Relaxed structures from a DFT study of O2 adsorbed on hydroxylated monoclinic HfO2(-111), with 2.3 terminal OH and 2.3 bridging OH per nm²

They can include metastable forms and reference structures, such as a clean host or a free molecule. Learned potentials proposed many of the starting structures, and made any amorphous part.

A slab (H12Hf36O80, net moment 2 μB), relaxed in r2SCAN+rVV10 with the first 45 atoms held:
128
Lattice="11.8704 0 0 -4.9449 11.0328 0 0 0 28" pbc="T T F"
H 5.751 0.775 5.004
H 0.148 4.439 5
H 6.411 8.122 5.001
O 6.536 0.742 5.556
O 0.933 4.409 5.553
O 7.196 8.091 5.554
H 7.313 2.317 5.789
H 1.708 5.995 5.787
H -3.897 9.674 5.787
O 7.827 3.063 6.194
O 2.221 6.74 6.193
O -3.384 10.418 6.194
O 10.59 0.437 6.717
O 4.985 4.115 6.717
O -0.62 7.793 6.717
O 4.18 0.523 6.891
O -1.425 4.201 6.891
O 4.84 7.878 6.891
O 1.743 1.992 7.309
Hf 9.5 2.307 7.263
O 8.008 5.67 7.308
Hf 3.895 5.984 7.263
O 2.403 9.348 7.307
Hf -1.71 9.662 7.263
Hf 6.26 0.164 7.485
O 8.253 0.694 7.528
Hf 3.756 2.563 7.468
Hf 0.655 3.841 7.484
O 2.648 4.372 7.528
Hf -1.849 6.241 7.467
Hf 6.92 7.519 7.484
O -2.957 8.05 7.527
Hf 4.416 9.918 7.467
Hf 0.508 0.409 7.787
Hf 6.774 4.087 7.787
Hf 1.168 7.764 7.787
O 5.817 2.115 8.188
O 0.213 5.793 8.187
O 6.478 9.47 8.187
O -0.555 2.245 8.378
O 5.71 5.923 8.378
O 0.104 9.6 8.378
O 8.502 3.201 8.729
O 2.897 6.879 8.728
O -2.708 10.556 8.728
O 3.699 2.769 9.437
O -1.905 6.444 9.434
O 4.358 10.122 9.434
O 6.612 0.149 9.788
O 1.01 3.826 9.79
O 7.273 7.502 9.785
O 0.205 0.299 9.938
O 6.471 3.977 9.94
O 0.866 7.654 9.939
Hf 5.488 1.98 10.302
Hf -0.113 5.654 10.297
Hf 6.151 9.332 10.296
Hf -0.267 2.277 10.546
Hf 5.998 5.954 10.546
Hf 0.393 9.632 10.546
O 4.224 0.413 10.618
O -1.38 4.091 10.616
O 4.884 7.769 10.617
O 9.626 1.682 10.677
O 4.021 5.359 10.681
O -1.584 9.036 10.677
Hf 8.512 3.495 10.752
Hf 2.906 7.173 10.752
Hf -2.699 10.849 10.752
Hf 8.36 0.119 10.985
Hf 2.76 3.794 10.995
Hf -2.849 7.473 10.985
O 1.77 1.792 11.358
O 8.037 5.472 11.355
O 2.429 9.15 11.356
O 7.237 1.951 11.505
O 1.633 5.628 11.508
O -3.975 9.304 11.502
O -1.054 6.684 11.848
O 5.21 10.362 11.847
O 4.548 3.001 11.859
O -0.28 2.537 12.577
O 5.992 6.221 12.575
O 0.382 9.893 12.578
O 8.808 3.526 12.921
O 3.196 7.208 12.921
O -2.41 10.871 12.918
O 2.425 3.657 13.094
O -3.178 7.337 13.084
O 3.084 11.015 13.084
Hf 1.468 1.676 13.511
Hf 7.737 5.359 13.509
Hf 2.13 9.039 13.513
O -0.01 5.071 13.745
O 6.256 8.748 13.741
O 5.595 1.394 13.76
Hf 7.591 1.929 13.801
Hf 4.489 3.209 13.836
Hf 1.986 5.607 13.805
Hf -1.111 6.889 13.812
Hf -3.621 9.28 13.806
Hf 5.154 10.567 13.81
O 0.241 0.093 14.006
Hf -1.258 3.468 14.038
O 6.511 3.776 13.987
Hf 5.005 7.148 14.033
O 0.902 7.452 14.006
Hf -0.602 10.821 14.038
O 9.664 1.567 14.404
O 4.058 5.257 14.397
O -1.546 8.922 14.41
O 3.252 1.645 14.567
O -2.343 5.342 14.575
O 3.923 9.022 14.574
O 0.418 2.711 15.1
O 6.679 6.387 15.101
O 1.079 10.07 15.102
H 0.934 3.46 15.5
H 7.196 7.136 15.503
H 1.593 10.819 15.503
O 7.318 1.354 15.737
O 1.704 5.01 15.731
O 7.964 8.686 15.732
H 8.121 1.297 16.262
H 2.493 4.966 16.279
H -3.119 8.647 16.28
O 4.902 3.22 16.448
O 5.774 3.838 17.004

A slab (H12Hf36O80, net moment 2 μB), relaxed in r2SCAN+rVV10 with the first 45 atoms held:
128
Lattice="11.8704 0 0 -4.9449 11.0328 0 0 0 28" pbc="T T F"
H 5.751 0.775 5.004
H 0.148 4.439 5
H 6.411 8.122 5.001
O 6.536 0.742 5.556
O 0.933 4.409 5.553
O 7.196 8.091 5.554
H 7.313 2.317 5.789
H 1.708 5.995 5.787
H -3.897 9.674 5.787
O 7.827 3.063 6.194
O 2.221 6.74 6.193
O -3.384 10.418 6.194
O 10.59 0.437 6.717
O 4.985 4.115 6.717
O -0.62 7.793 6.717
O 4.18 0.523 6.891
O -1.425 4.201 6.891
O 4.84 7.878 6.891
O 1.743 1.992 7.309
Hf 9.5 2.307 7.263
O 8.008 5.67 7.308
Hf 3.895 5.984 7.263
O 2.403 9.348 7.307
Hf -1.71 9.662 7.263
Hf 6.26 0.164 7.485
O 8.253 0.694 7.528
Hf 3.756 2.563 7.468
Hf 0.655 3.841 7.484
O 2.648 4.372 7.528
Hf -1.849 6.241 7.467
Hf 6.92 7.519 7.484
O -2.957 8.05 7.527
Hf 4.416 9.918 7.467
Hf 0.508 0.409 7.787
Hf 6.774 4.087 7.787
Hf 1.168 7.764 7.787
O 5.817 2.115 8.188
O 0.213 5.793 8.187
O 6.478 9.47 8.187
O -0.555 2.245 8.378
O 5.71 5.923 8.378
O 0.104 9.6 8.378
O 8.502 3.201 8.729
O 2.897 6.879 8.728
O -2.708 10.556 8.728
O 3.698 2.765 9.436
O -1.907 6.442 9.434
O 4.358 10.12 9.434
O 6.613 0.148 9.787
O 1.008 3.825 9.789
O 7.273 7.502 9.787
O 0.205 0.301 9.939
O 6.471 3.977 9.939
O 0.865 7.654 9.938
Hf 5.491 1.977 10.297
Hf -0.114 5.654 10.296
Hf 6.151 9.332 10.295
Hf 5.998 5.953 10.546
Hf 0.392 9.631 10.547
O 4.226 0.413 10.621
Hf -0.269 2.278 10.555
O -1.38 4.09 10.618
O 4.885 7.767 10.619
O 9.626 1.681 10.68
O 4.02 5.358 10.676
O -1.585 9.037 10.676
Hf 8.513 3.495 10.754
Hf 2.906 7.171 10.752
Hf -2.7 10.851 10.751
Hf 8.361 0.117 10.986
Hf 2.755 3.796 10.987
Hf -2.849 7.475 10.984
O 1.769 1.794 11.357
O 8.036 5.469 11.358
O 2.43 9.147 11.356
O 7.238 1.952 11.506
O 1.63 5.628 11.506
O -3.974 9.308 11.5
O 4.552 3.007 11.848
O -1.052 6.685 11.845
O 5.21 10.361 11.844
O -0.281 2.54 12.588
O 5.985 6.209 12.577
O 0.381 9.886 12.578
O 8.809 3.523 12.933
O 3.198 7.199 12.924
O -2.406 10.877 12.921
O 2.427 3.659 13.084
O -3.182 7.342 13.077
O 3.082 11.009 13.082
Hf 1.47 1.68 13.511
Hf 7.736 5.359 13.511
Hf 2.131 9.033 13.513
O 5.599 1.39 13.742
O 6.256 8.743 13.738
Hf 7.594 1.923 13.803
Hf 4.497 3.209 13.811
O -0.011 5.067 13.756
Hf 1.985 5.601 13.809
Hf -1.111 6.894 13.807
Hf -3.62 9.281 13.803
Hf 5.154 10.562 13.807
O 0.242 0.092 14.002
O 6.511 3.77 14.007
Hf 5.007 7.143 14.037
O 0.904 7.448 14.008
Hf -0.598 10.822 14.036
Hf -1.26 3.47 14.064
O 9.666 1.551 14.397
O 4.059 5.243 14.41
O -1.547 8.923 14.408
O 3.267 1.661 14.572
O -2.345 5.362 14.561
O 3.924 9.016 14.575
O 0.442 2.703 15.098
O 6.685 6.39 15.1
O 1.078 10.067 15.1
H 0.955 3.454 15.5
H 7.2 7.141 15.499
H 1.593 10.817 15.499
O 7.312 1.336 15.735
O 1.705 5.008 15.738
O 7.964 8.692 15.731
H 8.103 1.262 16.273
H 2.498 4.969 16.278
H -3.117 8.651 16.277
O 9.97 3.497 16.684
O 10.136 2.575 17.441

A slab (H12Hf36O80, net moment 2 μB), relaxed in r2SCAN+rVV10 with the first 45 atoms held:
128
Lattice="11.8704 0 0 -4.9449 11.0328 0 0 0 28" pbc="T T F"
H 5.751 0.775 5.004
H 0.148 4.439 5
H 6.411 8.122 5.001
O 6.536 0.742 5.556
O 0.933 4.409 5.553
O 7.196 8.091 5.554
H 7.313 2.317 5.789
H 1.708 5.995 5.787
H -3.897 9.674 5.787
O 7.827 3.063 6.194
O 2.221 6.74 6.193
O -3.384 10.418 6.194
O 10.59 0.437 6.717
O 4.985 4.115 6.717
O -0.62 7.793 6.717
O 4.18 0.523 6.891
O -1.425 4.201 6.891
O 4.84 7.878 6.891
O 1.743 1.992 7.309
Hf 9.5 2.307 7.263
O 8.008 5.67 7.308
Hf 3.895 5.984 7.263
O 2.403 9.348 7.307
Hf -1.71 9.662 7.263
Hf 6.26 0.164 7.485
O 8.253 0.694 7.528
Hf 3.756 2.563 7.468
Hf 0.655 3.841 7.484
O 2.648 4.372 7.528
Hf -1.849 6.241 7.467
Hf 6.92 7.519 7.484
O -2.957 8.05 7.527
Hf 4.416 9.918 7.467
Hf 0.508 0.409 7.787
Hf 6.774 4.087 7.787
Hf 1.168 7.764 7.787
O 5.817 2.115 8.188
O 0.213 5.793 8.187
O 6.478 9.47 8.187
O -0.555 2.245 8.378
O 5.71 5.923 8.378
O 0.104 9.6 8.378
O 8.502 3.201 8.729
O 2.897 6.879 8.728
O -2.708 10.556 8.728
O 3.698 2.765 9.435
O -1.907 6.443 9.434
O 4.359 10.12 9.435
O 6.613 0.147 9.788
O 1.008 3.824 9.787
O 7.273 7.503 9.788
O 0.205 0.299 9.938
O 6.47 3.976 9.938
O 0.865 7.656 9.939
Hf 5.491 1.976 10.296
Hf -0.114 5.654 10.295
Hf 6.151 9.332 10.296
Hf -0.268 2.275 10.546
Hf 5.998 5.953 10.547
O 4.225 0.413 10.618
O -1.38 4.09 10.619
O 4.886 7.769 10.62
Hf 0.392 9.633 10.555
O 9.625 1.68 10.677
O 4.021 5.36 10.676
O -1.585 9.036 10.681
Hf 8.511 3.493 10.753
Hf 2.906 7.174 10.752
Hf -2.697 10.85 10.753
Hf 8.36 0.118 10.988
Hf 2.756 3.798 10.983
Hf -2.85 7.472 10.986
O 1.77 1.792 11.357
O 8.035 5.469 11.356
O 2.429 9.15 11.358
O 7.235 1.95 11.506
O 1.631 5.631 11.5
O -3.972 9.307 11.505
O 4.552 3.007 11.845
O -1.055 6.682 11.844
O 5.212 10.362 11.848
O -0.281 2.531 12.578
O 5.986 6.209 12.578
O 0.379 9.897 12.589
O 8.803 3.521 12.925
O 3.2 7.2 12.922
O -2.401 10.88 12.933
O 2.423 3.664 13.076
O -3.185 7.33 13.081
O 3.087 11.014 13.085
Hf 1.47 1.682 13.509
Hf 7.737 5.356 13.513
Hf 2.13 9.035 13.512
O -0.009 5.064 13.738
O 6.259 8.746 13.743
O 5.593 1.39 13.757
Hf 7.59 1.923 13.811
Hf 4.494 3.216 13.806
Hf 1.985 5.604 13.803
Hf -1.111 6.883 13.807
Hf -3.616 9.278 13.8
Hf 5.157 10.565 13.811
O 0.246 0.092 14.008
Hf -1.259 3.464 14.038
O 6.509 3.771 14.007
Hf 5.007 7.144 14.036
O 0.903 7.446 14.001
Hf -0.6 10.823 14.067
O 9.665 1.565 14.41
O 4.058 5.246 14.408
O -1.544 8.904 14.39
O 3.259 1.685 14.562
O -2.341 5.338 14.575
O 3.927 9.017 14.572
O 0.421 2.711 15.101
O 6.685 6.39 15.1
O 1.099 10.058 15.098
H 0.936 3.464 15.498
H 7.2 7.14 15.499
H 1.609 10.806 15.508
O 7.309 1.335 15.739
O 1.698 5.011 15.73
O -3.891 8.694 15.733
H 8.1 1.298 16.284
H 2.487 4.974 16.278
H -3.092 8.62 16.26
O -1.3 10.81 16.704
O 2.733 0.377 17.215

A slab (H12Hf36O80, net moment 2 μB), relaxed in r2SCAN+rVV10 with the first 45 atoms held:
128
Lattice="11.8704 0 0 -4.9449 11.0328 0 0 0 28" pbc="T T F"
H 5.751 0.775 5.004
H 0.148 4.439 5
H 6.411 8.122 5.001
O 6.536 0.742 5.556
O 0.933 4.409 5.553
O 7.196 8.091 5.554
H 7.313 2.317 5.789
H 1.708 5.995 5.787
H -3.897 9.674 5.787
O 7.827 3.063 6.194
O 2.221 6.74 6.193
O -3.384 10.418 6.194
O 10.59 0.437 6.717
O 4.985 4.115 6.717
O -0.62 7.793 6.717
O 4.18 0.523 6.891
O -1.425 4.201 6.891
O 4.84 7.878 6.891
O 1.743 1.992 7.309
Hf 9.5 2.307 7.263
O 8.008 5.67 7.308
Hf 3.895 5.984 7.263
O 2.403 9.348 7.307
Hf -1.71 9.662 7.263
Hf 6.26 0.164 7.485
O 8.253 0.694 7.528
Hf 3.756 2.563 7.468
Hf 0.655 3.841 7.484
O 2.648 4.372 7.528
Hf -1.849 6.241 7.467
Hf 6.92 7.519 7.484
O -2.957 8.05 7.527
Hf 4.416 9.918 7.467
Hf 0.508 0.409 7.787
Hf 6.774 4.087 7.787
Hf 1.168 7.764 7.787
O 5.817 2.115 8.188
O 0.213 5.793 8.187
O 6.478 9.47 8.187
O -0.555 2.245 8.378
O 5.71 5.923 8.378
O 0.104 9.6 8.378
O 8.502 3.201 8.729
O 2.897 6.879 8.728
O -2.708 10.556 8.728
O 3.697 2.765 9.435
O -1.906 6.443 9.435
O 4.359 10.12 9.434
O 6.613 0.146 9.786
O 1.008 3.826 9.788
O 7.274 7.502 9.788
O 0.205 0.298 9.938
O 6.47 3.979 9.939
O 0.866 7.654 9.938
Hf 5.491 1.977 10.296
Hf -0.114 5.655 10.296
Hf 6.152 9.331 10.295
Hf -0.267 2.276 10.547
Hf 0.392 9.63 10.546
O 4.225 0.412 10.619
O -1.379 4.091 10.62
Hf 5.997 5.955 10.555
O 4.885 7.768 10.618
O 9.626 1.682 10.676
O 4.021 5.358 10.68
O -1.585 9.036 10.676
Hf 8.511 3.496 10.752
Hf 2.909 7.172 10.753
Hf -2.699 10.849 10.752
Hf 8.361 0.12 10.983
Hf 2.755 3.794 10.986
Hf -2.85 7.473 10.988
O 1.77 1.791 11.356
O 8.034 5.472 11.358
O 2.431 9.147 11.356
O 7.236 1.953 11.5
O 1.633 5.63 11.505
O -3.975 9.305 11.506
O 4.55 3.006 11.844
O -1.053 6.685 11.848
O 5.213 10.362 11.844
O -0.279 2.531 12.578
O 5.984 6.219 12.589
O 0.379 9.886 12.577
O 8.805 3.522 12.922
O 3.204 7.202 12.932
O -2.407 10.876 12.924
O 2.421 3.652 13.081
O -3.178 7.337 13.085
O 3.084 11.02 13.076
Hf 1.471 1.678 13.513
Hf 7.735 5.358 13.513
Hf 2.131 9.037 13.509
O 5.597 1.386 13.738
O -0.006 5.068 13.743
Hf 7.59 1.926 13.804
Hf 4.495 3.206 13.807
Hf 1.989 5.601 13.8
Hf -1.109 6.888 13.812
O 6.253 8.745 13.757
Hf -3.62 9.279 13.81
Hf 5.155 10.572 13.806
O 0.244 0.093 14.007
Hf -1.258 3.467 14.037
O 6.508 3.768 14.002
O 0.906 7.448 14.008
Hf -0.598 10.819 14.038
Hf 5.006 7.146 14.067
O 9.663 1.568 14.408
O 4.06 5.227 14.392
O -1.546 8.921 14.41
O 3.264 1.66 14.575
O -2.338 5.34 14.572
O 3.919 9.041 14.561
O 0.42 2.713 15.1
O 6.704 6.381 15.098
O 1.081 10.067 15.1
H 0.935 3.463 15.499
H 7.215 7.128 15.508
H 1.596 10.818 15.498
O 7.304 1.333 15.73
O 1.714 5.015 15.733
O 7.97 8.69 15.739
H 8.093 1.293 16.277
H 2.516 4.939 16.256
H -3.11 8.652 16.283
O 4.315 7.145 16.704
O 3.357 7.692 17.191

A slab (H12Hf36O80, net moment 2 μB), relaxed in r2SCAN+rVV10 with the first 45 atoms held:
128
Lattice="11.8704 0 0 -4.9449 11.0328 0 0 0 28" pbc="T T F"
H 5.75 0.78 5
H 0.15 4.44 5
H 6.41 8.12 5
O 0.93 4.41 5.55
O 7.2 8.09 5.55
O 6.54 0.74 5.56
H 7.31 2.32 5.79
H 1.71 6 5.79
H -3.9 9.67 5.79
O 7.83 3.06 6.19
O 2.22 6.74 6.19
O -3.38 10.42 6.19
O 10.59 0.44 6.72
O 4.99 4.12 6.72
O -0.62 7.79 6.72
O 4.18 0.52 6.89
O -1.42 4.2 6.89
O 4.84 7.88 6.89
O 1.74 1.99 7.31
Hf 9.5 2.31 7.26
O 8.01 5.67 7.31
Hf 3.9 5.98 7.26
O 2.4 9.35 7.31
Hf -1.71 9.66 7.26
Hf 6.26 0.16 7.48
O 8.25 0.69 7.53
Hf 3.76 2.56 7.47
Hf 0.66 3.84 7.48
O 2.65 4.37 7.53
Hf -1.85 6.24 7.47
Hf 6.92 7.52 7.48
O -2.96 8.05 7.53
Hf 4.42 9.92 7.47
Hf 0.51 0.41 7.79
Hf 6.77 4.09 7.79
Hf 1.17 7.76 7.79
O 5.82 2.12 8.19
O 0.21 5.79 8.19
O 6.48 9.47 8.19
O -0.56 2.24 8.38
O 5.71 5.92 8.38
O 0.1 9.6 8.38
O 8.5 3.2 8.73
O 2.9 6.88 8.73
O -2.71 10.56 8.73
O 3.697 2.764 9.434
O -1.907 6.446 9.438
O 4.361 10.12 9.437
O 6.612 0.146 9.787
O 1.007 3.825 9.788
O 7.275 7.502 9.791
O 0.205 0.297 9.942
O 6.47 3.978 9.941
O 0.865 7.653 9.94
Hf 5.491 1.975 10.298
Hf -0.118 5.655 10.303
Hf 6.153 9.33 10.3
Hf -0.268 2.276 10.547
Hf 5.999 5.955 10.55
Hf 0.392 9.631 10.546
O 4.224 0.413 10.619
O -1.382 4.089 10.62
O 4.885 7.768 10.619
O 9.625 1.68 10.68
O 4.02 5.358 10.678
O -1.585 9.036 10.682
Hf 8.51 3.493 10.754
Hf 2.907 7.171 10.753
Hf -2.699 10.85 10.754
Hf 8.36 0.117 10.986
Hf 2.754 3.795 10.987
Hf -2.846 7.47 10.997
O 1.769 1.794 11.357
O 8.035 5.469 11.361
O 2.431 9.148 11.356
O 7.234 1.948 11.503
O 1.631 5.627 11.506
O -3.973 9.304 11.51
O 4.549 3.006 11.848
O 5.211 10.36 11.85
O -1.057 6.677 11.86
O -0.279 2.537 12.579
O 5.985 6.214 12.579
O 0.385 9.897 12.576
O 8.8 3.514 12.921
O 3.202 7.202 12.922
O -2.41 10.885 12.923
O 2.423 3.659 13.085
O -3.181 7.334 13.096
O 3.086 11.014 13.084
Hf 1.47 1.682 13.514
Hf 7.733 5.353 13.514
Hf 2.131 9.036 13.51
O 5.595 1.392 13.742
O 6.255 8.747 13.747
Hf 7.589 1.924 13.807
Hf 4.493 3.211 13.811
O -0.011 5.07 13.761
Hf 1.985 5.606 13.803
Hf -1.116 6.885 13.838
Hf -3.62 9.283 13.807
Hf 5.154 10.565 13.813
O 0.241 0.096 14.008
Hf -1.263 3.464 14.039
O 6.505 3.769 14.008
Hf 5.007 7.144 14.04
O 0.905 7.452 13.988
Hf -0.6 10.825 14.033
O 9.663 1.566 14.411
O 4.059 5.244 14.405
O -1.548 8.934 14.399
O 3.263 1.666 14.575
O -2.354 5.322 14.569
O 3.921 9.018 14.577
O 0.418 2.713 15.104
O 6.682 6.388 15.103
O 1.074 10.064 15.102
H 0.932 3.461 15.505
H 7.199 7.136 15.503
H 1.59 10.814 15.502
O 7.302 1.328 15.732
O 1.712 5.033 15.739
O 7.97 8.687 15.734
H 8.09 1.288 16.281
H 2.513 4.98 16.266
H -3.112 8.645 16.281
O -0.704 6.9 16.444
O 0.171 7.507 17.006
